Relaxed structures: Cu(001) on Ga2O3(100) (β-gallia structure)

The metal film is strained to fit the substrate, and the learned potential PET-MAD placed it. DFT then relaxed the substrate's upper half and the film's two nearest planes, with the rest of the film rigid.

The substrate's slab alone (48 Ga and 72 O atoms), relaxed in r2SCAN+rVV10:
120
Lattice="0 5.7942 0 -18.1936 0 0 0 0 28.7423" pbc="T T F"
O -15.16 3.113 5.521
O -12.127 3.113 5.521
O -9.095 3.113 5.521
O -6.063 3.113 5.521
O -3.031 3.113 5.521
O 0.002 3.113 5.521
O -15.162 5.622 5.5
O -12.13 5.622 5.5
O -9.098 5.622 5.5
O -6.066 5.622 5.5
O -3.034 5.622 5.5
O -0.001 5.622 5.5
Ga -16.678 4.371 5.765
Ga -13.646 4.371 5.765
Ga -10.614 4.371 5.765
Ga -7.582 4.371 5.765
Ga -4.549 4.371 5.765
Ga -1.517 4.371 5.765
Ga -15.16 1.465 6.404
Ga -12.128 1.465 6.404
Ga -9.096 1.465 6.404
Ga -6.063 1.465 6.404
Ga -3.031 1.465 6.404
Ga 0.001 1.465 6.404
O -16.677 1.456 7.475
O -13.644 1.456 7.475
O -10.612 1.456 7.475
O -7.58 1.456 7.475
O -4.548 1.456 7.475
O -1.515 1.456 7.475
O -16.677 4.403 7.658
O -13.644 4.403 7.658
O -10.612 4.403 7.658
O -7.58 4.403 7.658
O -4.548 4.403 7.658
O -1.515 4.403 7.658
Ga -15.161 4.366 8.669
Ga -12.128 4.366 8.669
Ga -9.096 4.366 8.669
Ga -6.064 4.366 8.669
Ga -3.031 4.366 8.669
Ga 0.001 4.366 8.669
Ga -16.677 1.556 9.451
Ga -13.645 1.556 9.451
Ga -10.613 1.556 9.451
Ga -7.581 1.556 9.451
Ga -4.548 1.556 9.451
Ga -1.516 1.556 9.451
O -15.161 2.764 9.529
O -12.129 2.764 9.529
O -9.097 2.764 9.529
O -6.064 2.764 9.529
O -3.032 2.764 9.529
O 0 2.764 9.529
O -15.161 0.158 9.618
O -12.129 0.158 9.618
O -9.097 0.158 9.618
O -6.064 0.158 9.618
O -3.032 0.158 9.618
O 0 0.158 9.618
O -16.679 1.33 11.445
O -13.646 1.33 11.445
O -10.614 1.33 11.445
O -7.582 1.33 11.445
O -4.55 1.33 11.445
O -1.518 1.33 11.445
O -16.679 4.547 11.51
O -13.647 4.547 11.51
O -10.615 4.547 11.51
O -7.582 4.547 11.51
O -4.55 4.547 11.51
O -1.518 4.547 11.51
Ga -15.163 5.748 11.637
Ga -12.131 5.748 11.637
Ga -9.099 5.748 11.637
Ga -6.066 5.748 11.637
Ga -3.034 5.748 11.637
Ga -0.002 5.748 11.637
Ga -16.679 2.938 12.362
Ga -13.646 2.938 12.362
Ga -10.614 2.938 12.362
Ga -7.582 2.938 12.362
Ga -4.55 2.938 12.362
Ga -1.517 2.938 12.362
O -15.163 2.902 13.379
O -12.13 2.902 13.379
O -9.098 2.902 13.379
O -6.066 2.902 13.379
O -3.034 2.902 13.379
O -0.001 2.902 13.379
O -15.164 0.044 13.585
O -12.132 0.044 13.585
O -9.1 0.044 13.585
O -6.067 0.044 13.585
O -3.035 0.044 13.585
O -0.003 0.044 13.585
Ga -16.681 0.032 14.648
Ga -13.648 0.032 14.648
Ga -10.616 0.032 14.648
Ga -7.584 0.032 14.648
Ga -4.551 0.032 14.648
Ga -1.519 0.032 14.648
Ga -15.164 2.922 15.268
Ga -12.131 2.922 15.268
Ga -9.099 2.922 15.268
Ga -6.067 2.922 15.268
Ga -3.035 2.922 15.268
Ga -0.003 2.922 15.268
O -16.68 1.671 15.532
O -13.648 1.671 15.532
O -10.615 1.671 15.532
O -7.583 1.671 15.532
O -4.551 1.671 15.532
O -1.519 1.671 15.532
O -16.68 4.178 15.514
O -13.648 4.178 15.514
O -10.615 4.178 15.514
O -7.583 4.178 15.514
O -4.551 4.178 15.514
O -1.519 4.178 15.514

The strained film alone (68 Cu atoms), relaxed in r2SCAN+rVV10:
68
Lattice="0 5.7942 0 -18.1936 0 0 0 0 28.7423" pbc="T T F"
Cu -12.357 0.296 17.801
Cu -17.708 0.637 17.801
Cu -4.866 0.977 17.801
Cu -10.217 1.318 17.801
Cu -15.568 1.659 17.801
Cu -2.725 2 17.801
Cu -8.076 2.341 17.801
Cu -13.427 2.682 17.801
Cu -0.585 3.022 17.801
Cu -5.936 3.363 17.801
Cu -11.287 3.704 17.801
Cu -16.638 4.045 17.801
Cu -3.795 4.386 17.801
Cu -9.146 4.727 17.801
Cu -14.497 5.067 17.801
Cu -1.655 5.408 17.801
Cu -7.006 5.749 17.801
Cu -3.26 0.296 19.564
Cu -8.611 0.637 19.564
Cu -13.962 0.977 19.564
Cu -1.119 1.318 19.564
Cu -6.471 1.659 19.564
Cu -11.822 2 19.564
Cu -17.172 2.341 19.564
Cu -4.33 2.682 19.564
Cu -9.681 3.023 19.564
Cu -15.032 3.363 19.564
Cu -2.19 3.704 19.564
Cu -7.541 4.045 19.564
Cu -12.892 4.386 19.564
Cu -0.049 4.727 19.564
Cu -5.4 5.067 19.564
Cu -10.751 5.408 19.564
Cu -16.102 5.749 19.564
Cu -12.357 0.296 21.398
Cu -17.708 0.637 21.398
Cu -4.866 0.978 21.398
Cu -10.217 1.319 21.398
Cu -15.568 1.66 21.398
Cu -2.725 2.001 21.398
Cu -8.076 2.341 21.398
Cu -13.428 2.682 21.398
Cu -0.585 3.023 21.398
Cu -5.936 3.364 21.398
Cu -11.287 3.705 21.398
Cu -16.638 4.046 21.398
Cu -3.796 4.386 21.398
Cu -9.147 4.727 21.398
Cu -14.498 5.068 21.398
Cu -1.655 5.409 21.398
Cu -7.006 5.75 21.398
Cu -3.26 0.296 23.179
Cu -8.611 0.637 23.179
Cu -13.963 0.978 23.179
Cu -1.12 1.319 23.179
Cu -6.471 1.66 23.179
Cu -11.822 2.001 23.179
Cu -17.173 2.341 23.179
Cu -4.331 2.682 23.179
Cu -9.682 3.023 23.179
Cu -15.033 3.364 23.179
Cu -2.19 3.705 23.179
Cu -7.541 4.046 23.179
Cu -12.892 4.386 23.179
Cu -0.05 4.727 23.179
Cu -5.401 5.068 23.179
Cu -10.752 5.409 23.179
Cu -16.103 5.75 23.179
